Relaxed structures: amorphous SiO2/HfO2 with an oxide layer of 50% Ta and 50% Tm

Each slab has the added oxide between SiO2 below and HfO2 above. Learned potentials melted, quenched and relaxed it. DFT then relaxed only its middle, for up to 12 steps.

A slab (Hf24O112Si24Ta4Tm4), relaxed in r2SCAN:
168
Lattice="10.5 0 0 0 10.5 0 0 0 29" pbc="T T F"
O 3.696 0.195 5.038
O 1.957 2.213 5.076
O 0.95 10.071 5.125
O 6.264 9.827 5.239
O 7.103 7.134 5.412
O 8.821 9.131 5.421
Si 2.177 0.62 5.498
O 6.562 4.452 5.506
O 9.173 5.46 5.502
O 1.336 4.87 5.592
O 0.394 7.495 5.753
Si 5.102 0.3 5.895
Si 2.313 3.588 5.942
O 3.919 3.954 5.851
Si 7.601 5.665 5.949
Si 7.304 8.705 5.866
Si 10.387 9.056 5.909
O 5.554 1.892 6.014
Si 0.138 5.901 6.103
Si 5.445 3.518 6.309
O 2.238 0.575 7.107
O 4.855 10.169 7.379
O 2.057 3.175 7.49
O 6.982 8.707 7.48
O 10.259 9.547 7.452
O 7.612 5.646 7.571
O 0.058 5.784 7.717
O 5.776 3.847 7.899
Si 1.889 1.726 8.174
Si 5.565 8.991 8.245
O 4.657 7.613 8.284
O 0.335 1.472 8.571
Si 6.919 4.729 8.703
Si 10.296 10.442 8.78
O 2.318 6.301 8.914
O 8.726 0.557 9.053
O 7.95 3.48 9.227
Si 0.775 5.749 9.166
Si 3.464 7.339 9.376
O 2.713 1.736 9.594
Si 8.055 1.9 9.734
O 2.86 8.808 9.713
O 6.348 5.643 9.834
O 5.925 9.349 9.771
O 0.571 4.356 9.898
O 6.508 1.447 10.014
O 0.436 9.713 10.034
O 0.036 6.812 10.184
O 4.146 6.754 10.733
Si 6.232 0.044 10.791
Si 1.82 9.356 10.829
Si 5.493 6.012 11.145
Si 2.479 1.729 11.235
O 8.82 2.037 11.21
O 2.319 0.146 11.61
Tm 10.215 3.778 11.689
Si 0.199 7.243 11.737
O 4.997 0.112 11.815
O 1.229 2.497 11.82
O 7.531 10.32 11.762
O 1.52 8.173 11.878
O 3.758 2.271 12.121
O 5.342 4.739 12.118
O 6.57 6.805 12.078
O 9.418 7.918 12.319
O 0.629 5.833 12.611
Si 4.754 1.281 12.914
O 8.089 3.865 12.879
Ta 8.066 1.456 12.977
O 6.242 1.922 13.242
Tm 7.579 8.448 13.153
Ta 6.834 5.155 13.344
O 5.506 8.752 13.767
O 9.572 2.079 13.921
Si 1.101 5.76 14.205
O 7.918 6.478 14.18
O 8.105 10.4 14.153
O 4.139 0.767 14.35
O 2.637 5.48 14.532
O 0.13 4.636 14.842
O 2.588 8.649 14.796
O 5.852 4.877 14.879
O 0.506 7.12 14.955
Ta 4.502 9.069 15.24
O 0.198 9.797 15.304
Si 1.198 8.552 15.552
O 1.538 2.113 15.676
Hf 10.123 2.79 15.757
Hf 4.159 5.334 15.794
Tm 9.131 6.138 15.911
Ta 3.249 1.564 16.046
Hf 8.913 10.143 16.019
O 4.371 3.125 16.139
O 4.492 7.289 16.127
O 8.467 8.237 16.325
O 8.553 1.579 16.377
O 5.826 9.548 16.454
O 8.826 4.133 16.556
O 3.347 10.303 16.623
O 1.151 8.26 17.156
O 3.723 5.041 17.719
O 9.768 6.486 17.939
O 3.202 1.959 18.013
O 10.206 2.362 18.025
O 6.524 4.308 18.012
O 6.364 1.798 18.08
Hf 8.096 2.968 18.062
O 6.873 6.91 18.052
O 9.503 9.97 18.127
Tm 5.208 8.335 18.186
Hf 4.831 3.256 18.332
Hf 8.513 8.118 18.388
O 3.11 7.681 18.656
Si 1.646 8.36 18.691
O 7.075 9.351 19.062
O 1.557 9.93 19.173
Hf 10.254 0.938 19.379
O 4.626 10.016 19.436
Hf 3.075 0.759 19.626
O 8.524 4.413 19.576
O 1.508 4.894 19.597
Hf 6.687 5.659 19.606
Hf 3.279 5.815 19.584
Hf 6.389 0.564 19.652
Hf 10.183 5.608 19.666
O 8.349 1.613 19.892
O 4.848 4.55 19.921
O 0.924 7.488 19.886
O 4.787 1.977 20.108
O 8.44 7.044 20.143
O 5.075 7.057 20.073
O 1.392 1.838 20.16
O 3.115 0.739 21.734
O 6.62 0.739 21.734
O 10.119 0.739 21.735
O 3.123 5.99 21.734
O 6.625 5.989 21.731
O 10.12 5.988 21.733
O 3.124 3.266 21.934
O 6.626 3.268 21.931
O 10.123 3.267 21.933
O 3.123 8.518 21.929
O 6.622 8.517 21.926
O 10.123 8.517 21.929
Hf 1.372 2.155 22.22
Hf 4.875 2.157 22.219
Hf 8.373 2.154 22.22
Hf 1.373 7.406 22.216
Hf 4.872 7.405 22.214
Hf 8.373 7.405 22.213
Hf 3.124 4.741 23.321
Hf 6.626 4.744 23.319
Hf 10.123 4.741 23.32
Hf 3.121 9.992 23.319
Hf 6.621 9.989 23.318
Hf 10.121 9.991 23.319
O 1.37 0.786 23.693
O 4.87 0.787 23.691
O 8.371 0.788 23.695
O 1.372 3.595 23.748
O 4.877 3.597 23.745
O 8.374 3.598 23.745
O 1.374 6.036 23.689
O 4.875 6.037 23.688
O 8.373 6.04 23.692
O 1.372 8.846 23.741
O 4.873 8.845 23.742
O 8.37 8.846 23.738

A slab (Hf24O112Si24Ta4Tm4), relaxed in r2SCAN:
168
Lattice="10.5 0 0 0 10.5 0 0 0 30" pbc="T T F"
O 8.274 3.358 5.489
O 6.327 1.685 5.57
O 5.627 4.313 5.804
O 10.084 5.055 5.898
O 4.597 10.316 5.93
O 1.891 0.118 6.029
Si 6.782 3.162 6.061
O 0.167 2.249 6.203
Si 9.652 3.538 6.345
O 9.786 10.264 6.33
O 1.067 7.062 6.351
O 9.02 7.674 6.37
O 7.184 9.766 6.432
Si 5.993 0.391 6.498
O 3.303 5.57 6.645
O 3.271 8.268 6.57
Si 0.534 0.724 6.732
Si 10.114 6.482 6.708
Si 3.222 9.884 6.65
Si 8.67 9.215 6.861
Si 4.653 4.762 7.07
Si 2.508 6.942 7.062
O 6.888 3.154 7.689
O 4.352 3.371 7.906
O 9.363 3.619 7.928
O 5.704 0.952 8.022
O 5.41 5.811 8.036
O 3.261 10.345 8.202
O 9.987 6.098 8.3
O 0.81 0.624 8.362
Si 5.638 2.513 8.495
O 8.748 9.251 8.482
O 2.224 7.022 8.655
Si 9.175 4.836 8.967
O 6.569 7.898 8.98
O 7.698 5.417 9.231
Si 6.348 6.304 9.236
Si 2.168 0.381 9.252
Si 7.591 9.044 9.594
O 2.687 1.814 9.728
O 6.741 10.317 10.049
O 5.626 2.321 10.085
O 1.622 4.964 10.128
Si 1.738 6.556 10.124
O 9.605 4.221 10.433
O 0.258 7.32 10.39
O 5.609 6.101 10.648
O 2.099 10.049 10.672
Si 5.951 0.922 10.91
O 8.528 8.773 10.912
Tm 2.661 3.408 10.967
O 2.648 7.056 11.342
Si 9.577 7.678 11.368
O 4.581 0.282 11.453
O 6.737 4.091 11.831
Si 3.064 0.008 11.939
O 8.579 6.476 11.942
Si 9.957 3.859 11.951
Si 5.506 5.136 11.951
O 6.921 1.409 12.094
O 0.743 2.851 12.13
O 4.127 4.362 12.065
O 2.577 1.435 12.649
Si 7.216 2.863 12.752
O 8.832 3.077 12.777
O 0.006 5.098 12.904
O 10.334 7.744 12.938
O 2.943 9.473 13.13
Tm 2.196 7.607 13.216
O 5.791 6.032 13.287
Si 9.498 6.31 13.264
Si 1.298 2.021 13.473
O 6.584 2.897 14.2
O 0.271 1.079 14.266
O 1.913 3.155 14.519
Si 5.168 6.586 14.65
O 3.614 6.952 14.591
O 8.909 6.195 14.714
O 6.106 7.895 15.049
O 8.368 9.849 15.85
O 5.301 5.472 15.898
Hf 10.305 0.24 16.092
Tm 6.042 3.246 16.084
O 1.433 9.673 16.078
Ta 1.848 3.512 16.365
O 0.116 4.381 16.386
Ta 6.781 9.017 16.39
O 5.091 10.048 16.364
Ta 9.103 5.618 16.525
O 7.805 4.391 16.634
O 3.799 2.671 16.745
O 0.918 1.859 16.821
O 0.261 6.965 16.899
O 2.587 5.142 16.998
O 7.827 7.293 16.956
Hf 3.223 9.586 16.978
O 7.002 1.617 17.096
O 4.05 7.872 17.341
Hf 4.268 6.027 17.561
O 9.766 0.298 18.203
O 6.532 8.958 18.407
O 2.984 0.369 18.633
O 5.731 3.47 18.595
O 9.194 5.816 18.598
O 1.933 8.503 18.551
Hf 4.031 2.216 18.682
O 2.198 3.202 18.716
O 5.987 6.101 18.687
Ta 0.464 7.285 18.66
Tm 0.421 1.957 18.933
Hf 7.338 2.006 18.907
O 9.116 3.058 18.866
O 9.405 8.332 18.884
Hf 7.612 7.203 19.013
O 5.453 1.019 19.492
O 3.827 5.574 19.636
O 0.847 5.8 19.832
Hf 9.474 9.89 20.144
O 7.801 0.486 20.203
Hf 9.195 4.505 20.228
Hf 5.802 4.734 20.212
Hf 2.246 9.637 20.224
Hf 5.988 9.773 20.215
Hf 2.29 4.485 20.283
O 0.705 0.474 20.434
O 7.587 5.789 20.557
O 4.134 8.912 20.645
O 4.033 3.22 20.667
O 7.419 3.327 20.7
O 0.487 3.377 20.746
O 0.62 8.437 20.723
O 7.566 8.49 20.723
O 2.317 4.476 22.36
O 5.819 4.481 22.362
O 9.31 4.481 22.363
O 2.317 9.725 22.356
O 5.818 9.729 22.357
O 9.309 9.73 22.357
O 2.321 1.95 22.551
O 5.822 1.952 22.557
O 9.32 1.954 22.555
O 2.32 7.199 22.553
O 5.82 7.202 22.557
O 9.319 7.202 22.555
Hf 0.571 3.065 22.843
Hf 4.071 3.066 22.843
Hf 7.57 3.07 22.846
Hf 0.57 8.314 22.839
Hf 4.072 8.315 22.84
Hf 7.569 8.319 22.843
Hf 2.32 0.478 23.939
Hf 5.821 0.479 23.942
Hf 9.319 0.48 23.941
Hf 2.32 5.729 23.943
Hf 5.821 5.73 23.947
Hf 9.318 5.731 23.946
O 0.569 4.435 24.314
O 4.07 4.434 24.316
O 7.568 4.437 24.324
O 0.568 9.684 24.308
O 4.069 9.684 24.311
O 7.568 9.686 24.319
O 0.571 1.625 24.368
O 4.069 1.625 24.369
O 7.571 1.627 24.369
O 0.571 6.877 24.369
O 4.069 6.877 24.37
O 7.571 6.878 24.371

A slab (Hf24O112Si24Ta4Tm4), relaxed in r2SCAN:
168
Lattice="10.5 0 0 0 10.5 0 0 0 30" pbc="T T F"
O 0.204 5.222 5.449
O 10.432 10.447 5.351
O 2.629 0.649 5.452
O 7.85 9.579 5.474
O 0.784 2.546 5.629
O 2.8 4.302 5.568
O 8.093 5.905 5.64
O 5.471 4.987 5.68
O 6.049 7.687 5.833
O 9.876 7.841 5.802
O 5.212 10.276 5.848
Si 1.084 0.961 5.932
Si 1.238 4.073 6.03
Si 9.383 9.387 6.044
Si 6.55 6.152 6.147
Si 9.622 6.257 6.149
O 4.524 2.376 6.164
Si 6.425 9.243 6.232
Si 4.026 0.804 6.32
Si 4.257 4.004 6.263
O 1.032 0.646 7.52
O 1.184 4.244 7.642
O 9.28 9.691 7.649
O 6.723 6.075 7.741
O 4.113 4.438 7.821
O 9.85 6.064 7.768
O 6.734 9.429 7.834
O 3.598 0.367 7.853
Si 2.177 0.593 8.642
Si 8.024 10.09 8.597
O 7.815 1.216 8.688
Si 0.467 5.274 8.662
O 5.628 2.714 8.967
Si 4.741 4.043 9.23
O 2.106 1.988 9.43
O 1.6 6.143 9.417
Si 6.658 6.289 9.376
O 1.971 9.864 9.646
Si 6.934 2.123 9.668
O 10.245 4.477 9.89
O 5.656 5.156 9.894
O 8.101 5.949 10.044
O 7.888 3.323 10.069
O 6.122 7.626 10.122
O 8.193 9.43 10.061
O 3.563 3.919 10.316
Si 8.766 4.559 10.518
O 3.632 7.311 10.636
Si 2.731 2.624 10.753
O 4.804 9.747 10.803
O 6.377 1.321 10.925
Si 2.149 6.692 10.869
Si 4.918 8.159 11.091
Si 1.368 9.533 11.128
O 1.166 7.929 11.223
O 10.38 10.215 11.171
O 3.795 1.627 11.461
Si 8.961 9.548 11.483
Si 5.059 0.639 11.567
O 1.678 2.94 11.899
O 8.914 4.362 12.135
O 2.181 5.624 12.082
O 2.193 10.144 12.319
O 8.128 0.091 12.412
O 9.069 8.238 12.389
O 5.089 8.039 12.724
O 5.621 4.407 12.833
Tm 0.476 4.411 13.016
O 5.398 0.507 13.129
O 7.632 6.336 13.224
Tm 1.929 1.379 13.496
Ta 7.316 4.462 13.451
Tm 3.678 4.702 13.629
O 7.467 2.455 13.747
Si 8.902 7.248 13.676
Ta 7.2 0.646 13.884
O 10.246 6.35 13.874
O 0.191 2.581 14.081
Si 4.924 8.508 14.289
O 3.128 2.831 14.446
O 3.601 9.393 14.635
O 1.796 5.107 14.71
O 6.269 9.36 14.78
O 8.593 7.92 15.11
O 8.517 0.196 15.201
O 4.745 7.134 15.157
O 7.454 4.663 15.256
O 1.242 8.28 15.284
O 1.485 0.338 15.384
Si 2.299 9.461 15.632
O 4.412 4.617 15.677
Ta 1.011 6.44 15.716
Tm 10.146 1.695 15.905
O 4.697 1.491 16.14
Hf 7.646 9.117 16.4
Hf 3.369 2.897 16.49
O 9.994 5.731 16.482
Ta 4.579 6.098 16.842
O 8.666 2.979 16.9
O 2.543 6.573 16.904
O 1.376 2.555 17.03
Hf 8.191 4.955 17.075
O 7.09 0.409 17.242
O 2.931 9.378 17.155
O 6.417 6.051 17.273
O 5.811 8.736 17.345
Hf 5.034 0.173 17.541
O 3.899 4.464 18.007
O 9.823 0.957 18.098
O 8.214 8.252 18.194
O 3.249 1.435 18.282
Hf 7.903 1.881 18.461
O 0.644 8.183 18.522
Hf 1.151 1.448 18.774
O 7.391 3.999 18.757
O 9.544 5.659 18.889
O 4.452 6.925 18.857
O 5.794 1.583 18.966
Hf 2.598 8.409 18.981
Hf 6.191 8.179 19.332
Hf 9.579 7.553 19.417
O 4.379 9.666 19.376
Hf 3.75 5.147 19.879
O 1.781 10.168 19.942
O 2.192 6.489 19.991
Hf 4.181 1.365 20.075
O 1.209 2.863 20.07
O 6.997 9.834 20.07
O 8.758 2.442 20.226
Hf 8.727 4.373 20.177
O 7.533 6.685 20.29
O 3.809 3.197 20.46
O 5.409 8.182 21.448
O 10.456 4.919 21.544
O 5.204 5.242 21.481
O 10.488 8.043 21.496
O 2.634 8.3 21.723
O 0.235 1.108 21.807
O 5.446 1.335 21.78
O 2.711 4.838 21.782
O 2.651 1.182 21.868
Hf 1.811 3.046 22.009
Hf 1.605 6.501 22.028
Hf 6.638 9.995 22.015
O 7.906 4.539 22.072
Hf 1.523 9.997 22.092
Hf 6.847 6.365 22.199
O 7.882 8.391 22.243
O 7.957 0.907 22.668
Hf 4.121 8.273 23.137
Hf 6.758 2.844 23.158
Hf 9.485 4.724 23.256
Hf 4.241 4.974 23.291
Hf 9.543 8.066 23.294
Hf 4.173 1.087 23.389
Hf 9.718 1.387 23.389
O 0.482 3.05 23.535
O 3.397 3.051 23.46
O 0.291 6.477 23.598
O 2.978 6.591 23.626
O 5.47 6.803 23.573
O 5.416 9.81 23.585
O 8.351 6.417 23.716
O 2.867 9.934 23.698
O 10.389 9.961 23.741
O 8.569 2.997 24.098
O 5.929 4.33 24.077
O 5.699 1.777 24.397

A slab (Hf24O112Si24Ta4Tm4), relaxed in r2SCAN:
168
Lattice="10.5 0 0 0 10.5 0 0 0 30" pbc="T T F"
O 8.019 7.15 5.484
O 6.321 9.27 5.59
O 5.318 6.712 5.736
O 8.17 0.663 5.94
O 4.869 4.063 5.877
O 5.598 1.404 6.112
O 0.346 6.641 6.132
Si 6.573 7.713 6.062
O 3.066 2.214 6.29
Si 6.651 0.181 6.377
O 2.818 5.676 6.383
O 0.367 1.914 6.528
Si 4.449 5.534 6.477
Si 9.285 6.987 6.523
Si 4.62 2.615 6.609
O 8.524 3.012 6.709
Si 9.27 1.555 6.805
O 1.88 10.378 6.855
Si 1.857 1.486 7.087
Si 1.638 6.504 7.133
O 9.398 8.479 7.175
O 8.886 5.684 7.405
O 2.342 7.92 7.453
O 6.735 7.722 7.682
Si 8.494 4.187 7.822
O 6.513 10.289 7.975
O 9.37 0.597 8.128
O 4.791 5.529 8.072
Si 1.972 9.331 8.088
O 4.869 2.918 8.211
Si 9.541 9.507 8.431
O 7.057 4.287 8.522
O 1.124 5.967 8.6
O 2.27 1.735 8.675
O 9.59 3.572 8.85
Si 6.81 8.898 8.792
Si 5.484 4.293 8.867
O 0.569 9.319 8.925
O 3.149 9.835 9.08
O 8.336 9.046 9.403
Si 1.507 5.025 9.842
Si 2.863 0.763 9.852
O 2.869 4.404 10.073
O 5.936 8.577 10.105
O 4.244 1.229 10.506
Si 9.644 3.605 10.46
O 5.579 4.43 10.497
O 10.255 2.198 10.848
O 0.217 4.81 10.785
O 1.772 0.567 11.043
O 8.176 3.951 10.983
Si 6.654 3.771 11.503
Si 0.409 1.041 11.745
Si 6.021 8.747 11.721
O 6.276 2.243 11.783
Si 5.021 1.208 11.934
O 9.793 10.368 11.907
O 5.788 10.282 12.124
O 4.873 7.787 12.358
O 7.484 8.321 12.38
O 6.792 4.464 13.014
O 4.049 1.512 13.145
O 0.718 1.656 13.248
O 8.999 2.815 13.282
Ta 8.977 9.317 13.331
O 10.466 8.409 13.711
Si 4.184 7.609 13.846
Si 7.93 3.783 14.006
O 2.639 7.909 14.009
Si 9.92 1.838 14.27
O 4.736 6.162 14.385
O 9.155 0.383 14.455
Tm 6.949 6.678 14.513
O 8.567 5.078 14.748
O 5.156 8.6 14.775
Tm 3.024 1.802 14.898
O 8.082 8.489 14.935
O 7.45 2.84 15.233
O 1.552 0.247 15.254
Hf 1.323 8.871 15.32
O 4.902 3.035 15.587
O 10.143 2.589 15.666
O 2.509 3.861 15.848
Tm 4.487 5.058 16.24
O 4.362 0.639 16.257
O 6.61 5.739 16.352
O 7.016 0.329 16.523
O 2.959 8.844 16.494
Ta 6.109 2.024 16.622
Ta 4.732 9.222 16.578
Hf 8.819 3.913 16.693
O 10.298 8.358 16.675
Hf 8.296 9.24 16.844
O 0.254 4.866 17.046
O 6.495 8.31 17.15
Si 1.638 4.051 17.167
O 4.336 7.027 17.338
O 7.08 3.315 17.59
O 1.67 2.63 18.094
O 9.384 2.835 18.326
O 2.48 4.953 18.286
O 8.589 5.335 18.294
Hf 6.788 6.412 18.25
O 5.141 2.152 18.364
Tm 10.368 6.756 18.395
O 4.664 9.953 18.441
O 9.16 10.451 18.359
O 5.144 5.024 18.553
O 8.381 7.922 18.624
O 1.74 0.051 18.651
O 1.952 7.457 18.706
Hf 3.466 1.171 18.858
Hf 0.087 1.338 18.887
Ta 3.672 6.607 19.093
O 5.571 7.355 19.595
Hf 5.538 3.628 20.023
Hf 8.76 3.94 20.018
Hf 1.793 3.945 20.141
Hf 1.723 9.038 20.074
Hf 8.894 9.325 20.058
O 3.496 2.728 20.171
O 10.478 8.056 20.167
Hf 5.234 9.204 20.186
O 7.219 2.682 20.318
O 0.111 5.233 20.324
O 0.227 2.651 20.407
O 7.075 5.226 20.416
O 3.476 8.041 20.47
O 7.035 10.067 20.496
O 0.005 0.059 20.559
O 3.589 0.08 20.573
O 3.432 5.327 20.589
O 1.802 4.108 22.204
O 5.297 4.109 22.207
O 8.807 4.111 22.206
O 1.797 9.359 22.199
O 5.307 9.36 22.2
O 8.802 9.361 22.199
O 1.806 1.387 22.387
O 5.3 1.388 22.392
O 8.803 1.387 22.393
O 1.803 6.633 22.397
O 5.302 6.635 22.395
O 8.8 6.636 22.395
Hf 0.054 0.268 22.68
Hf 3.552 0.269 22.678
Hf 7.052 0.27 22.681
Hf 0.051 5.517 22.689
Hf 3.552 5.516 22.689
Hf 7.051 5.519 22.686
Hf 1.804 2.852 23.785
Hf 5.301 2.852 23.788
Hf 8.805 2.852 23.786
Hf 1.802 8.103 23.784
Hf 5.303 8.104 23.783
Hf 8.802 8.107 23.784
O 3.55 9.393 24.146
O 0.056 1.703 24.206
O 3.552 1.699 24.213
O 7.052 1.706 24.209
O 0.056 4.145 24.164
O 3.548 4.143 24.163
O 7.052 4.146 24.157
O 0.05 6.955 24.212
O 3.554 6.953 24.215
O 7.05 6.956 24.213
O 0.051 9.397 24.154
O 7.054 9.399 24.155

A slab (Hf24O112Si24Ta4Tm4), relaxed in r2SCAN:
168
Lattice="10.5 0 0 0 10.5 0 0 0 30" pbc="T T F"
O 5.676 0.878 5.476
O 5.989 3.707 5.608
O 4.788 8.552 5.692
O 7.83 5.786 5.883
O 5.156 6.067 6.238
O -0.001 6.681 6.331
Si 5.198 10.013 6.295
Si 5.959 2.256 6.358
Si 6.423 5.077 6.384
O 2.629 6.923 6.37
Si 4.192 7.309 6.598
O 1.403 4.589 6.747
Si 8.938 6.659 6.738
O 8.448 8.192 6.731
O 2.158 2.069 6.752
O 8.978 0.225 6.966
O 7.445 2.252 6.981
O 3.774 10.405 6.964
Si 1.363 6.176 7.071
O 10.113 2.678 7.274
O 6.44 9.789 7.316
Si 1.163 3.161 7.434
Si 3.377 1.341 7.548
O 4.737 2.256 7.458
Si 8.029 9.513 7.524
Si 8.837 1.728 7.579
O 6.666 4.734 7.978
O 8.926 6.031 8.249
O 4.245 7.67 8.195
O 1.363 6.406 8.698
O 6.693 7.176 8.819
Si 7.486 5.762 8.932
O 2.813 1.052 9.045
O 1.645 3.34 8.99
O 8.263 9.516 9.134
O 8.643 1.626 9.186
Si 5.213 7.354 9.436
Si 2.421 2.326 10.002
Si 8.308 0.331 10.098
O 4.71 5.934 10.122
Si 1.195 6.458 10.31
O 7.729 5.234 10.422
O 3.63 3.301 10.541
O 5.258 8.598 10.47
O 6.786 0.412 10.679
O 10.268 5.849 10.836
Si 3.801 4.868 11.006
O 1.424 7.885 10.99
O 1.514 1.595 11.114
O 2.305 5.499 11.061
O 9.523 0.311 11.18
Si 5.834 9.809 11.405
Si 8.811 5.798 11.489
Si 0.144 1.259 11.903
O 8.327 7.236 12.028
O 10.027 2.748 12.081
O 4.541 10.479 12.109
O 4.433 4.82 12.495
O 6.818 9.212 12.538
O 8.711 4.867 12.809
Tm 1.905 7.914 12.992
O 5.888 6.832 13.143
Si 7.222 7.761 13.097
Si 9.182 3.41 13.243
O 0.443 0.616 13.338
Si 4.091 0.065 13.681
O 7.977 2.393 13.681
Si 4.711 5.863 13.703
O 2.604 9.783 13.813
O 3.956 1.63 14.077
O 3.288 6.622 14.055
O 0.247 8.453 14.195
O 7.798 7.901 14.598
O 5.031 9.721 14.621
O 9.994 3.516 14.671
Ta 1.019 10.315 15.045
O 2.725 3.777 15.156
O 5.133 5.256 15.153
Ta 8.401 1.739 15.426
Si 3.341 2.329 15.429
O 9.831 0.567 15.673
O 2.153 1.133 15.759
Hf 9.777 7.649 15.816
O 6.987 0.794 15.886
O 0.767 5.98 15.947
O 8.698 5.843 16.04
Tm 6.492 9.217 15.98
Tm 2.994 5.602 16.118
Ta 10.115 4.503 16.357
O 0.944 8.939 16.516
O 4.449 2.473 16.611
Tm 6.604 5.871 16.594
O 8.424 3.143 16.691
O 5.163 7.58 16.668
O 8.441 8.661 16.828
O 0.946 3.372 17.051
O 2.908 6.93 18.152
O 6.372 4.43 18.268
O 9.62 4.621 18.322
O 10.05 7.173 18.265
O 6.389 9.54 18.345
O 3.02 4.304 18.363
O 3.082 9.482 18.446
O 2.874 1.778 18.518
O 6.553 1.866 18.476
O 6.753 6.979 18.479
Hf 4.767 2.888 18.56
Hf 4.706 8.182 18.562
Hf 1.262 8.384 18.635
O 10.089 2.074 18.707
O 10.043 9.65 18.685
Hf 8.209 2.992 18.829
Hf 8.336 8.339 18.824
Ta 1.401 2.892 18.867
Hf 6.46 0.378 19.946
Hf 3.013 5.661 19.889
Hf 10.001 5.789 19.938
Hf 3.053 0.3 20.006
Hf 6.5 5.631 19.996
O 4.721 6.776 20.034
Hf 10.008 0.509 20.079
O 4.732 1.507 20.118
O 1.278 6.802 20.107
O 1.312 1.531 20.348
O 8.222 1.525 20.26
O 1.231 4.23 20.295
O 8.357 6.825 20.302
O 4.77 4.255 20.366
O 8.156 4.264 20.412
O 1.35 9.48 20.421
O 4.774 9.479 20.42
O 8.154 9.545 20.448
O 3 0.134 22.091
O 6.5 0.138 22.092
O 9.992 0.139 22.093
O 3.001 5.384 22.091
O 6.498 5.387 22.09
O 9.992 5.388 22.091
O 3.005 2.858 22.283
O 6.505 2.861 22.288
O 10.004 2.863 22.288
O 3.005 8.109 22.284
O 6.505 8.111 22.289
O 10.003 8.113 22.288
Hf 1.254 3.975 22.575
Hf 4.754 3.976 22.575
Hf 8.253 3.978 22.578
Hf 1.255 9.225 22.576
Hf 4.756 9.225 22.576
Hf 8.253 9.228 22.58
Hf 3.005 1.389 23.675
Hf 6.504 1.39 23.678
Hf 10.003 1.392 23.677
Hf 3.005 6.638 23.673
Hf 6.505 6.638 23.677
Hf 10.003 6.641 23.676
O 1.251 0.096 24.045
O 4.755 0.096 24.048
O 1.251 5.346 24.043
O 4.754 5.345 24.047
O 8.249 5.348 24.05
O 8.25 0.099 24.052
O 1.257 2.537 24.101
O 4.752 2.537 24.102
O 8.255 2.54 24.104
O 1.257 7.786 24.101
O 4.754 7.787 24.102
O 8.256 7.79 24.104
